Relaxed structures from a DFT study of these cases:
- a single Mo adatom on Ti(0001)
- a 2-atom Mo cluster on Ti(0001)
- a 3-atom Mo cluster on Ti(0001)
- a 4-atom Mo cluster on Ti(0001)
- a 5-atom Mo cluster on Ti(0001)
- a 6-atom Mo cluster on Ti(0001)

They can include metastable forms and reference structures, such as a clean host or a free molecule. Learned potentials proposed many of the starting structures, and made any amorphous part.

A slab (MoTi64, net moment 12.4 μB), relaxed in PBEsol with the first 32 atoms held:
65
Lattice="11.6044 0 0 5.8022 10.0497 0 0 0 25.1666" pbc="T T F"
Ti 0 0 1.982
Ti 2.901 0 1.982
Ti 5.802 0 1.982
Ti 8.703 0 1.982
Ti 1.45 2.512 1.982
Ti 4.352 2.512 1.982
Ti 7.253 2.512 1.982
Ti 10.154 2.512 1.982
Ti 2.901 5.025 1.982
Ti 5.802 5.025 1.982
Ti 8.703 5.025 1.982
Ti 11.604 5.025 1.982
Ti 4.352 7.537 1.982
Ti 7.253 7.537 1.982
Ti 10.154 7.537 1.982
Ti 13.055 7.537 1.982
Ti 2.901 1.675 4.273
Ti 5.802 1.675 4.273
Ti 8.703 1.675 4.273
Ti 11.604 1.675 4.273
Ti 4.352 4.187 4.273
Ti 7.253 4.187 4.273
Ti 10.154 4.187 4.273
Ti 13.055 4.187 4.273
Ti 5.802 6.7 4.273
Ti 8.703 6.7 4.273
Ti 11.604 6.7 4.273
Ti 14.506 6.7 4.273
Ti 7.253 9.212 4.273
Ti 10.154 9.212 4.273
Ti 13.055 9.212 4.273
Ti 15.956 9.212 4.273
Ti 7.216 2.492 6.53
Ti 10.193 2.491 6.528
Ti 8.704 5.068 6.53
Ti 2.903 4.924 6.633
Ti 4.443 7.588 6.632
Ti 12.969 7.586 6.632
Ti 2.902 0.002 6.653
Ti 5.841 0.072 6.703
Ti 11.566 0.075 6.705
Ti 4.433 2.512 6.704
Ti 12.973 2.513 6.708
Ti 5.7 5.085 6.671
Ti 11.71 5.084 6.672
Ti 7.298 7.469 6.704
Ti 10.112 7.468 6.703
Ti 14.507 9.927 6.672
Ti 8.704 1.681 8.638
Ti 7.26 4.184 8.644
Ti 10.15 4.184 8.639
Ti 14.508 6.701 8.658
Ti 2.901 1.699 8.772
Ti 7.234 9.204 8.77
Ti 10.173 9.202 8.772
Ti 5.945 1.756 8.929
Ti 11.458 1.76 8.934
Ti 4.29 4.166 8.889
Ti 13.119 4.166 8.891
Ti 8.707 6.536 8.929
Ti 5.792 6.767 8.888
Ti 11.617 6.765 8.889
Ti 13.004 9.169 8.888
Ti 16.008 9.17 8.889
Mo 8.71 3.347 10.309

A slab (MoTi64, net moment 12.4 μB), relaxed in PBEsol with the first 32 atoms held:
65
Lattice="11.6044 0 0 5.8022 10.0497 0 0 0 25.1666" pbc="T T F"
Ti 0 0 1.982
Ti 2.901 0 1.982
Ti 5.802 0 1.982
Ti 8.703 0 1.982
Ti 1.45 2.512 1.982
Ti 4.352 2.512 1.982
Ti 7.253 2.512 1.982
Ti 10.154 2.512 1.982
Ti 2.901 5.025 1.982
Ti 5.802 5.025 1.982
Ti 8.703 5.025 1.982
Ti 11.604 5.025 1.982
Ti 4.352 7.537 1.982
Ti 7.253 7.537 1.982
Ti 10.154 7.537 1.982
Ti 13.055 7.537 1.982
Ti 2.901 1.675 4.273
Ti 5.802 1.675 4.273
Ti 8.703 1.675 4.273
Ti 11.604 1.675 4.273
Ti 4.352 4.187 4.273
Ti 7.253 4.187 4.273
Ti 10.154 4.187 4.273
Ti 13.055 4.187 4.273
Ti 5.802 6.7 4.273
Ti 8.703 6.7 4.273
Ti 11.604 6.7 4.273
Ti 14.506 6.7 4.273
Ti 7.253 9.212 4.273
Ti 10.154 9.212 4.273
Ti 13.055 9.212 4.273
Ti 15.956 9.212 4.273
Ti 8.665 5.003 6.526
Ti 11.644 5.004 6.531
Ti 10.156 7.581 6.531
Ti 0.085 0.049 6.632
Ti 8.613 0.048 6.632
Ti 4.348 7.435 6.633
Ti 10.155 2.388 6.672
Ti 4.352 2.512 6.654
Ti 7.294 2.586 6.707
Ti 13.013 2.581 6.706
Ti 5.887 5.024 6.707
Ti 14.425 5.023 6.707
Ti 7.145 7.6 6.672
Ti 13.156 7.595 6.672
Ti 8.742 9.979 6.706
Ti 11.563 9.98 6.707
Ti 10.152 4.19 8.635
Ti 8.704 6.697 8.635
Ti 11.594 6.694 8.649
Ti 15.956 9.212 8.658
Ti 2.883 1.664 8.774
Ti 5.823 1.665 8.772
Ti 4.354 4.211 8.772
Ti 8.651 1.628 8.89
Ti 11.659 1.63 8.893
Ti 7.402 4.274 8.936
Ti 12.911 4.266 8.932
Ti 5.736 6.677 8.89
Ti 14.564 6.677 8.89
Ti 10.15 9.047 8.933
Ti 7.241 9.282 8.892
Ti 13.065 9.274 8.89
Mo 10.128 5.848 10.307

A slab (MoTi64, net moment 5.9 μB), relaxed in r2SCAN+rVV10 with the first 32 atoms held:
65
Lattice="11.712 0 0 5.856 10.1429 0 0 0 25.4" pbc="T T F"
Ti 0 0 2
Ti 2.928 0 2
Ti 5.856 0 2
Ti 8.784 0 2
Ti 1.464 2.535 2
Ti 4.392 2.535 2
Ti 7.32 2.535 2
Ti 10.248 2.535 2
Ti 2.928 5.072 2
Ti 5.856 5.072 2
Ti 8.784 5.072 2
Ti 11.712 5.072 2
Ti 4.392 7.607 2
Ti 7.32 7.607 2
Ti 10.248 7.607 2
Ti 13.176 7.607 2
Ti 2.928 1.691 4.313
Ti 5.856 1.691 4.313
Ti 8.784 1.691 4.313
Ti 11.712 1.691 4.313
Ti 4.392 4.226 4.313
Ti 7.32 4.226 4.313
Ti 10.248 4.226 4.313
Ti 13.176 4.226 4.313
Ti 5.856 6.762 4.313
Ti 8.784 6.762 4.313
Ti 11.712 6.762 4.313
Ti 14.64 6.762 4.313
Ti 7.32 9.297 4.313
Ti 10.248 9.297 4.313
Ti 13.176 9.297 4.313
Ti 16.104 9.297 4.313
Ti 8.795 4.969 6.609
Ti 10.35 7.65 6.64
Ti 11.714 5.081 6.748
Ti 7.202 7.675 6.7
Ti 5.823 0.02 6.828
Ti 8.753 0.009 6.781
Ti 11.723 0.034 6.793
Ti 4.394 2.539 6.763
Ti 10.265 2.512 6.786
Ti 13.166 2.53 6.798
Ti 7.303 2.569 6.827
Ti 2.938 5.064 6.792
Ti 5.932 5.101 6.83
Ti 4.373 7.574 6.797
Ti 13.186 7.59 6.806
Ti 8.793 10.065 6.819
Ti 8.734 6.802 8.59
Ti 10.21 4.301 8.932
Ti 16.085 9.301 8.939
Ti 2.95 1.668 8.96
Ti 5.845 1.718 9.003
Ti 8.774 1.706 8.999
Ti 11.705 1.717 9.021
Ti 4.432 4.223 8.972
Ti 13.144 4.244 8.992
Ti 11.595 6.73 8.995
Ti 14.614 6.74 9.012
Ti 7.297 9.305 9.034
Ti 13.143 9.288 8.996
Ti 7.465 4.359 9.071
Ti 5.86 6.779 9.051
Ti 10.206 9.163 9.068
Mo 9.452 6.138 10.633

A slab (MoTi64, net moment 6.8 μB), relaxed in RPBE with the first 32 atoms held:
65
Lattice="11.8676 0 0 5.9338 10.2777 0 0 0 25.7376" pbc="T T F"
Ti 0 0 2.027
Ti 2.967 0 2.027
Ti 5.934 0 2.027
Ti 8.9 0 2.027
Ti 1.483 2.569 2.027
Ti 4.451 2.569 2.027
Ti 7.418 2.569 2.027
Ti 10.384 2.569 2.027
Ti 2.967 5.139 2.027
Ti 5.934 5.139 2.027
Ti 8.9 5.139 2.027
Ti 11.867 5.139 2.027
Ti 4.451 7.708 2.027
Ti 7.418 7.708 2.027
Ti 10.384 7.708 2.027
Ti 13.351 7.708 2.027
Ti 2.967 1.713 4.37
Ti 5.934 1.713 4.37
Ti 8.9 1.713 4.37
Ti 11.867 1.713 4.37
Ti 4.451 4.282 4.37
Ti 7.418 4.282 4.37
Ti 10.384 4.282 4.37
Ti 13.351 4.282 4.37
Ti 5.934 6.852 4.37
Ti 8.9 6.852 4.37
Ti 11.867 6.852 4.37
Ti 14.835 6.852 4.37
Ti 7.418 9.421 4.37
Ti 10.384 9.421 4.37
Ti 13.351 9.421 4.37
Ti 16.318 9.421 4.37
Ti 8.868 5.112 6.705
Ti 11.897 5.101 6.691
Ti 10.372 7.754 6.68
Ti 0.05 0.032 6.822
Ti 8.851 0.032 6.82
Ti 10.383 2.499 6.831
Ti 4.448 2.566 6.813
Ti 4.452 7.651 6.819
Ti 7.345 7.75 6.825
Ti 13.438 7.758 6.815
Ti 7.436 2.604 6.862
Ti 13.333 2.611 6.867
Ti 5.981 5.144 6.864
Ti 14.777 5.149 6.871
Ti 8.928 10.233 6.871
Ti 11.844 10.222 6.873
Ti 11.863 6.852 8.836
Ti 10.392 4.33 8.914
Ti 8.93 6.845 8.88
Ti 2.971 1.712 9.015
Ti 5.926 1.708 9.013
Ti 4.447 4.278 9.01
Ti 16.317 9.422 8.952
Ti 8.871 1.694 9.076
Ti 11.896 1.696 9.079
Ti 7.52 4.343 9.111
Ti 13.226 4.36 9.123
Ti 5.898 6.841 9.08
Ti 14.875 6.846 9.088
Ti 10.386 9.256 9.135
Ti 7.411 9.458 9.083
Ti 13.364 9.457 9.088
Mo 10.461 6.109 10.602

A slab (Mo2Ti64, net moment 12.7 μB), relaxed in PBEsol with the first 32 atoms held:
66
Lattice="11.6044 0 0 5.8022 10.0497 0 0 0 25.1666" pbc="T T F"
Ti 0 0 1.982
Ti 2.901 0 1.982
Ti 5.802 0 1.982
Ti 8.703 0 1.982
Ti 1.45 2.512 1.982
Ti 4.352 2.512 1.982
Ti 7.253 2.512 1.982
Ti 10.154 2.512 1.982
Ti 2.901 5.025 1.982
Ti 5.802 5.025 1.982
Ti 8.703 5.025 1.982
Ti 11.604 5.025 1.982
Ti 4.352 7.537 1.982
Ti 7.253 7.537 1.982
Ti 10.154 7.537 1.982
Ti 13.055 7.537 1.982
Ti 2.901 1.675 4.273
Ti 5.802 1.675 4.273
Ti 8.703 1.675 4.273
Ti 11.604 1.675 4.273
Ti 4.352 4.187 4.273
Ti 7.253 4.187 4.273
Ti 10.154 4.187 4.273
Ti 13.055 4.187 4.273
Ti 5.802 6.7 4.273
Ti 8.703 6.7 4.273
Ti 11.604 6.7 4.273
Ti 14.506 6.7 4.273
Ti 7.253 9.212 4.273
Ti 10.154 9.212 4.273
Ti 13.055 9.212 4.273
Ti 15.956 9.212 4.273
Ti 8.585 5.024 6.495
Ti 11.697 5.055 6.506
Ti 10.195 2.378 6.551
Ti 10.248 7.497 6.6
Ti 15.914 7.523 6.635
Ti 7.154 7.649 6.628
Ti 8.62 0.045 6.663
Ti 0.085 0.059 6.67
Ti 4.332 2.52 6.673
Ti 13.043 2.514 6.66
Ti 5.868 4.983 6.712
Ti 2.985 5.052 6.682
Ti 13.1 7.505 6.722
Ti 8.743 9.951 6.713
Ti 11.583 10.012 6.687
Ti 7.323 2.61 6.758
Ti 10.033 4.253 8.488
Ti 8.66 6.725 8.604
Ti 15.962 9.248 8.722
Ti 2.891 1.646 8.805
Ti 5.827 1.672 8.779
Ti 13.031 4.247 8.772
Ti 5.755 6.7 8.815
Ti 8.781 1.735 8.87
Ti 11.575 1.795 8.891
Ti 4.441 4.164 8.856
Ti 11.57 6.598 8.934
Ti 14.562 6.715 8.913
Ti 10.162 9.072 8.907
Ti 13.051 9.23 8.851
Ti 7.228 9.288 8.909
Ti 7.371 4.337 9.078
Mo 11.163 4.233 10.581
Mo 9.763 6.003 10.613

A slab (Mo2Ti64, net moment 12.1 μB), relaxed in PBEsol with the first 32 atoms held:
66
Lattice="11.6044 0 0 5.8022 10.0497 0 0 0 25.1666" pbc="T T F"
Ti 0 0 1.982
Ti 2.901 0 1.982
Ti 5.802 0 1.982
Ti 8.703 0 1.982
Ti 1.45 2.512 1.982
Ti 4.352 2.512 1.982
Ti 7.253 2.512 1.982
Ti 10.154 2.512 1.982
Ti 2.901 5.025 1.982
Ti 5.802 5.025 1.982
Ti 8.703 5.025 1.982
Ti 11.604 5.025 1.982
Ti 4.352 7.537 1.982
Ti 7.253 7.537 1.982
Ti 10.154 7.537 1.982
Ti 13.055 7.537 1.982
Ti 2.901 1.675 4.273
Ti 5.802 1.675 4.273
Ti 8.703 1.675 4.273
Ti 11.604 1.675 4.273
Ti 4.352 4.187 4.273
Ti 7.253 4.187 4.273
Ti 10.154 4.187 4.273
Ti 13.055 4.187 4.273
Ti 5.802 6.7 4.273
Ti 8.703 6.7 4.273
Ti 11.604 6.7 4.273
Ti 14.506 6.7 4.273
Ti 7.253 9.212 4.273
Ti 10.154 9.212 4.273
Ti 13.055 9.212 4.273
Ti 15.956 9.212 4.273
Ti 8.732 4.856 6.495
Ti 7.064 7.643 6.459
Ti 10.311 7.592 6.495
Ti 4.336 2.518 6.623
Ti 10.219 2.474 6.645
Ti 11.569 5.043 6.618
Ti 13.121 7.496 6.646
Ti 8.57 0.074 6.659
Ti 11.588 0.074 6.672
Ti 1.44 2.454 6.714
Ti 2.943 5.056 6.713
Ti 5.949 5.075 6.699
Ti 15.882 7.509 6.673
Ti 8.732 9.894 6.698
Ti 7.215 2.626 6.762
Ti 11.486 10.019 6.761
Ti 8.631 6.736 8.298
Ti 2.997 1.578 8.783
Ti 5.782 1.682 8.791
Ti 8.707 1.739 8.823
Ti 4.479 4.147 8.781
Ti 10.114 4.228 8.79
Ti 13.05 4.187 8.788
Ti 11.549 6.711 8.79
Ti 5.784 6.773 8.826
Ti 7.178 9.188 8.822
Ti 13 9.172 8.823
Ti 15.838 9.278 8.77
Ti 11.578 1.704 8.921
Ti 14.466 6.7 8.921
Ti 7.404 4.516 9.186
Ti 9.941 8.909 9.188
Mo 9.652 6.157 10.512
Mo 7.69 7.294 10.594

A slab (Mo2Ti64, net moment 6.8 μB), relaxed in r2SCAN+rVV10 with the first 32 atoms held:
66
Lattice="11.712 0 0 5.856 10.1429 0 0 0 25.4" pbc="T T F"
Ti 0 0 2
Ti 2.928 0 2
Ti 5.856 0 2
Ti 8.784 0 2
Ti 1.464 2.535 2
Ti 4.392 2.535 2
Ti 7.32 2.535 2
Ti 10.248 2.535 2
Ti 2.928 5.072 2
Ti 5.856 5.072 2
Ti 8.784 5.072 2
Ti 11.712 5.072 2
Ti 4.392 7.607 2
Ti 7.32 7.607 2
Ti 10.248 7.607 2
Ti 13.176 7.607 2
Ti 2.928 1.691 4.313
Ti 5.856 1.691 4.313
Ti 8.784 1.691 4.313
Ti 11.712 1.691 4.313
Ti 4.392 4.226 4.313
Ti 7.32 4.226 4.313
Ti 10.248 4.226 4.313
Ti 13.176 4.226 4.313
Ti 5.856 6.762 4.313
Ti 8.784 6.762 4.313
Ti 11.712 6.762 4.313
Ti 14.64 6.762 4.313
Ti 7.32 9.297 4.313
Ti 10.248 9.297 4.313
Ti 13.176 9.297 4.313
Ti 16.104 9.297 4.313
Ti 8.706 5.048 6.592
Ti 11.776 5.105 6.612
Ti 10.276 2.442 6.693
Ti 10.328 7.587 6.713
Ti 7.244 7.675 6.725
Ti 0.04 0.038 6.815
Ti 8.735 0.014 6.802
Ti 4.382 2.537 6.775
Ti 13.158 2.53 6.776
Ti 7.355 2.596 6.843
Ti 2.974 5.075 6.793
Ti 5.906 5.065 6.827
Ti 13.193 7.587 6.811
Ti 16.084 7.598 6.791
Ti 8.814 10.075 6.819
Ti 11.696 10.132 6.802
Ti 10.174 4.281 8.678
Ti 8.751 6.757 8.726
Ti 13.107 4.272 8.932
Ti 16.102 9.325 8.944
Ti 2.921 1.678 8.965
Ti 5.866 1.69 8.97
Ti 8.831 1.752 9.034
Ti 4.427 4.205 8.994
Ti 11.674 6.653 9.047
Ti 14.62 6.745 9.044
Ti 5.845 6.768 9.012
Ti 7.32 9.318 9.035
Ti 13.137 9.276 9.007
Ti 11.682 1.787 9.056
Ti 7.432 4.346 9.134
Ti 10.231 9.147 9.066
Mo 9.785 6.038 10.805
Mo 11.213 4.384 10.851

A slab (Mo2Ti64, net moment 7.7 μB), relaxed in RPBE with the first 32 atoms held:
66
Lattice="11.8676 0 0 5.9338 10.2777 0 0 0 25.7376" pbc="T T F"
Ti 0 0 2.027
Ti 2.967 0 2.027
Ti 5.934 0 2.027
Ti 8.9 0 2.027
Ti 1.483 2.569 2.027
Ti 4.451 2.569 2.027
Ti 7.418 2.569 2.027
Ti 10.384 2.569 2.027
Ti 2.967 5.139 2.027
Ti 5.934 5.139 2.027
Ti 8.9 5.139 2.027
Ti 11.867 5.139 2.027
Ti 4.451 7.708 2.027
Ti 7.418 7.708 2.027
Ti 10.384 7.708 2.027
Ti 13.351 7.708 2.027
Ti 2.967 1.713 4.37
Ti 5.934 1.713 4.37
Ti 8.9 1.713 4.37
Ti 11.867 1.713 4.37
Ti 4.451 4.282 4.37
Ti 7.418 4.282 4.37
Ti 10.384 4.282 4.37
Ti 13.351 4.282 4.37
Ti 5.934 6.852 4.37
Ti 8.9 6.852 4.37
Ti 11.867 6.852 4.37
Ti 14.835 6.852 4.37
Ti 7.418 9.421 4.37
Ti 10.384 9.421 4.37
Ti 13.351 9.421 4.37
Ti 16.318 9.421 4.37
Ti 8.823 5.105 6.685
Ti 11.899 5.163 6.68
Ti 8.846 0.019 6.837
Ti 10.42 2.478 6.756
Ti 4.428 2.581 6.826
Ti 13.335 2.552 6.822
Ti 3.021 5.18 6.823
Ti 10.458 7.703 6.76
Ti 16.294 7.688 6.832
Ti 7.335 7.791 6.792
Ti 0.051 0.053 6.856
Ti 7.45 2.637 6.901
Ti 5.997 5.134 6.866
Ti 13.397 7.681 6.857
Ti 8.943 10.209 6.879
Ti 11.851 10.243 6.863
Ti 10.313 4.329 8.836
Ti 8.884 6.842 8.835
Ti 2.969 1.706 9.035
Ti 5.922 1.707 9.011
Ti 4.488 4.266 9.035
Ti 13.326 4.336 8.959
Ti 16.321 9.449 8.982
Ti 8.948 1.742 9.069
Ti 11.847 1.821 9.117
Ti 11.857 6.773 9.094
Ti 14.851 6.846 9.118
Ti 5.912 6.866 9.054
Ti 10.387 9.273 9.129
Ti 13.338 9.417 9.063
Ti 7.408 9.46 9.091
Ti 7.506 4.392 9.193
Mo 10.115 6.203 10.943
Mo 11.576 4.545 10.96

A slab (Mo3Ti64, net moment 12.7 μB), relaxed in PBEsol with the first 32 atoms held:
67
Lattice="11.6044 0 0 5.8022 10.0497 0 0 0 25.1666" pbc="T T F"
Ti 0 0 1.982
Ti 2.901 0 1.982
Ti 5.802 0 1.982
Ti 8.703 0 1.982
Ti 1.45 2.512 1.982
Ti 4.352 2.512 1.982
Ti 7.253 2.512 1.982
Ti 10.154 2.512 1.982
Ti 2.901 5.025 1.982
Ti 5.802 5.025 1.982
Ti 8.703 5.025 1.982
Ti 11.604 5.025 1.982
Ti 4.352 7.537 1.982
Ti 7.253 7.537 1.982
Ti 10.154 7.537 1.982
Ti 13.055 7.537 1.982
Ti 2.901 1.675 4.273
Ti 5.802 1.675 4.273
Ti 8.703 1.675 4.273
Ti 11.604 1.675 4.273
Ti 4.352 4.187 4.273
Ti 7.253 4.187 4.273
Ti 10.154 4.187 4.273
Ti 13.055 4.187 4.273
Ti 5.802 6.7 4.273
Ti 8.703 6.7 4.273
Ti 11.604 6.7 4.273
Ti 14.506 6.7 4.273
Ti 7.253 9.212 4.273
Ti 10.154 9.212 4.273
Ti 13.055 9.212 4.273
Ti 15.956 9.212 4.273
Ti 5.947 0.049 6.491
Ti 2.826 0.127 6.479
Ti 10.083 7.416 6.467
Ti 11.483 0.004 6.623
Ti 10.135 2.533 6.628
Ti 11.655 4.891 6.622
Ti 13.051 7.646 6.631
Ti 4.301 2.444 6.688
Ti 1.543 2.504 6.749
Ti 7.279 2.597 6.657
Ti 5.792 4.995 6.7
Ti 14.456 5.081 6.718
Ti 4.421 7.548 6.727
Ti 7.351 7.484 6.657
Ti 8.707 5.089 6.781
Ti 14.476 10.004 6.753
Ti 10.178 9.185 8.4
Ti 11.587 6.658 8.6
Ti 7.25 9.236 8.625
Ti 5.821 1.629 8.749
Ti 8.738 1.7 8.819
Ti 11.595 1.695 8.802
Ti 4.323 4.151 8.824
Ti 7.254 4.231 8.894
Ti 10.168 4.164 8.854
Ti 13.1 4.153 8.908
Ti 5.913 6.697 8.856
Ti 14.446 6.791 8.857
Ti 15.944 9.192 8.909
Ti 2.98 1.486 9.111
Ti 12.873 9.194 9.097
Ti 8.861 6.88 9.17
Mo 11.197 7.899 10.583
Mo 8.645 9.245 10.598
Mo 4.954 0.212 10.804

A slab (Mo3Ti64, net moment 11.7 μB), relaxed in PBEsol with the first 32 atoms held:
67
Lattice="11.6044 0 0 5.8022 10.0497 0 0 0 25.1666" pbc="T T F"
Ti 0 0 1.982
Ti 2.901 0 1.982
Ti 5.802 0 1.982
Ti 8.703 0 1.982
Ti 1.45 2.512 1.982
Ti 4.352 2.512 1.982
Ti 7.253 2.512 1.982
Ti 10.154 2.512 1.982
Ti 2.901 5.025 1.982
Ti 5.802 5.025 1.982
Ti 8.703 5.025 1.982
Ti 11.604 5.025 1.982
Ti 4.352 7.537 1.982
Ti 7.253 7.537 1.982
Ti 10.154 7.537 1.982
Ti 13.055 7.537 1.982
Ti 2.901 1.675 4.273
Ti 5.802 1.675 4.273
Ti 8.703 1.675 4.273
Ti 11.604 1.675 4.273
Ti 4.352 4.187 4.273
Ti 7.253 4.187 4.273
Ti 10.154 4.187 4.273
Ti 13.055 4.187 4.273
Ti 5.802 6.7 4.273
Ti 8.703 6.7 4.273
Ti 11.604 6.7 4.273
Ti 14.506 6.7 4.273
Ti 7.253 9.212 4.273
Ti 10.154 9.212 4.273
Ti 13.055 9.212 4.273
Ti 15.956 9.212 4.273
Ti 11.535 9.983 6.545
Ti 14.516 10.041 6.455
Ti 10.211 2.422 6.578
Ti 1.497 2.546 6.626
Ti 7.246 2.5 6.56
Ti 4.238 2.646 6.623
Ti 13.062 7.501 6.64
Ti 15.93 7.542 6.644
Ti 5.946 10.014 6.596
Ti 2.986 0.031 6.73
Ti 5.838 4.99 6.697
Ti 11.53 4.985 6.709
Ti 14.522 5.142 6.685
Ti 7.259 7.522 6.709
Ti 10.146 7.561 6.742
Ti 8.703 4.868 6.772
Ti 5.671 1.676 8.597
Mo 8.641 1.817 8.733
Ti 13.088 9.425 8.713
Ti 16.012 9.461 8.745
Ti 11.71 1.687 8.764
Ti 13.101 4.276 8.812
Ti 8.717 6.632 8.825
Ti 5.758 6.734 8.829
Ti 11.657 6.699 8.846
Ti 2.928 1.674 8.9
Ti 7.167 4.105 8.943
Ti 10.182 4.056 8.944
Ti 4.315 4.302 8.876
Ti 14.517 6.88 8.909
Ti 7.353 9.217 8.881
Ti 10.258 9.276 8.97
Mo 10.022 1.537 10.645
Ti 7.153 1.307 10.732
Mo 14.606 9.502 10.69

A slab (Mo3Ti64, net moment 7.7 μB), relaxed in r2SCAN+rVV10 with the first 32 atoms held:
67
Lattice="11.712 0 0 5.856 10.1429 0 0 0 25.4" pbc="T T F"
Ti 0 0 2
Ti 2.928 0 2
Ti 5.856 0 2
Ti 8.784 0 2
Ti 1.464 2.535 2
Ti 4.392 2.535 2
Ti 7.32 2.535 2
Ti 10.248 2.535 2
Ti 2.928 5.072 2
Ti 5.856 5.072 2
Ti 8.784 5.072 2
Ti 11.712 5.072 2
Ti 4.392 7.607 2
Ti 7.32 7.607 2
Ti 10.248 7.607 2
Ti 13.176 7.607 2
Ti 2.928 1.691 4.313
Ti 5.856 1.691 4.313
Ti 8.784 1.691 4.313
Ti 11.712 1.691 4.313
Ti 4.392 4.226 4.313
Ti 7.32 4.226 4.313
Ti 10.248 4.226 4.313
Ti 13.176 4.226 4.313
Ti 5.856 6.762 4.313
Ti 8.784 6.762 4.313
Ti 11.712 6.762 4.313
Ti 14.64 6.762 4.313
Ti 7.32 9.297 4.313
Ti 10.248 9.297 4.313
Ti 13.176 9.297 4.313
Ti 16.104 9.297 4.313
Ti 5.977 0.02 6.616
Ti 2.894 0.128 6.579
Ti 10.157 7.532 6.576
Ti 11.61 0.009 6.73
Ti 11.757 4.985 6.73
Ti 7.389 7.535 6.747
Ti 13.179 7.702 6.733
Ti 4.333 2.486 6.803
Ti 10.251 2.548 6.801
Ti 7.343 2.6 6.763
Ti 5.837 5.047 6.797
Ti 14.611 5.113 6.798
Ti 4.445 7.605 6.818
Ti 14.601 10.1 6.85
Ti 1.518 2.504 6.857
Ti 8.813 5.133 6.865
Ti 10.271 9.294 8.571
Ti 11.66 6.775 8.728
Ti 7.376 9.299 8.724
Ti 5.867 1.623 8.886
Ti 11.733 1.648 9.006
Ti 8.773 1.683 8.982
Ti 4.369 4.18 8.989
Ti 10.279 4.246 9.026
Ti 13.223 4.193 9.024
Ti 7.335 4.275 9.011
Ti 5.949 6.772 9.012
Ti 14.569 6.809 9.002
Ti 16.085 9.268 9.036
Ti 2.973 1.491 9.2
Ti 12.992 9.286 9.241
Ti 8.946 6.923 9.305
Mo 11.254 7.943 10.757
Mo 8.682 9.291 10.81
Mo 4.873 0.165 10.989

A slab (Mo3Ti64, net moment 8.8 μB), relaxed in RPBE with the first 32 atoms held:
67
Lattice="11.8676 0 0 5.9338 10.2777 0 0 0 25.7376" pbc="T T F"
Ti 0 0 2.027
Ti 2.967 0 2.027
Ti 5.934 0 2.027
Ti 8.9 0 2.027
Ti 1.483 2.569 2.027
Ti 4.451 2.569 2.027
Ti 7.418 2.569 2.027
Ti 10.384 2.569 2.027
Ti 2.967 5.139 2.027
Ti 5.934 5.139 2.027
Ti 8.9 5.139 2.027
Ti 11.867 5.139 2.027
Ti 4.451 7.708 2.027
Ti 7.418 7.708 2.027
Ti 10.384 7.708 2.027
Ti 13.351 7.708 2.027
Ti 2.967 1.713 4.37
Ti 5.934 1.713 4.37
Ti 8.9 1.713 4.37
Ti 11.867 1.713 4.37
Ti 4.451 4.282 4.37
Ti 7.418 4.282 4.37
Ti 10.384 4.282 4.37
Ti 13.351 4.282 4.37
Ti 5.934 6.852 4.37
Ti 8.9 6.852 4.37
Ti 11.867 6.852 4.37
Ti 14.835 6.852 4.37
Ti 7.418 9.421 4.37
Ti 10.384 9.421 4.37
Ti 13.351 9.421 4.37
Ti 16.318 9.421 4.37
Ti 2.909 0.121 6.646
Ti 10.306 7.608 6.635
Ti 6.058 0.031 6.666
Ti 11.755 0.009 6.788
Ti 7.438 2.635 6.821
Ti 10.374 2.587 6.839
Ti 11.909 5.029 6.784
Ti 7.501 7.651 6.818
Ti 13.351 7.805 6.793
Ti 1.553 2.545 6.907
Ti 4.395 2.51 6.855
Ti 5.924 5.115 6.853
Ti 8.919 5.203 6.931
Ti 14.798 5.183 6.864
Ti 4.5 7.716 6.877
Ti 14.795 10.239 6.912
Ti 10.401 9.398 8.649
Ti 11.83 6.842 8.819
Ti 7.434 9.442 8.833
Ti 5.944 1.647 8.958
Ti 8.909 1.726 9.049
Ti 11.874 1.698 9.047
Ti 4.431 4.25 9.042
Ti 13.398 4.249 9.092
Ti 7.426 4.329 9.08
Ti 10.411 4.29 9.079
Ti 6.017 6.854 9.061
Ti 14.775 6.912 9.066
Ti 16.303 9.4 9.101
Ti 3.027 1.503 9.317
Ti 13.154 9.403 9.32
Ti 9.065 7.044 9.393
Mo 11.437 8.089 10.871
Mo 8.844 9.482 10.889
Mo 5.042 0.181 11.098
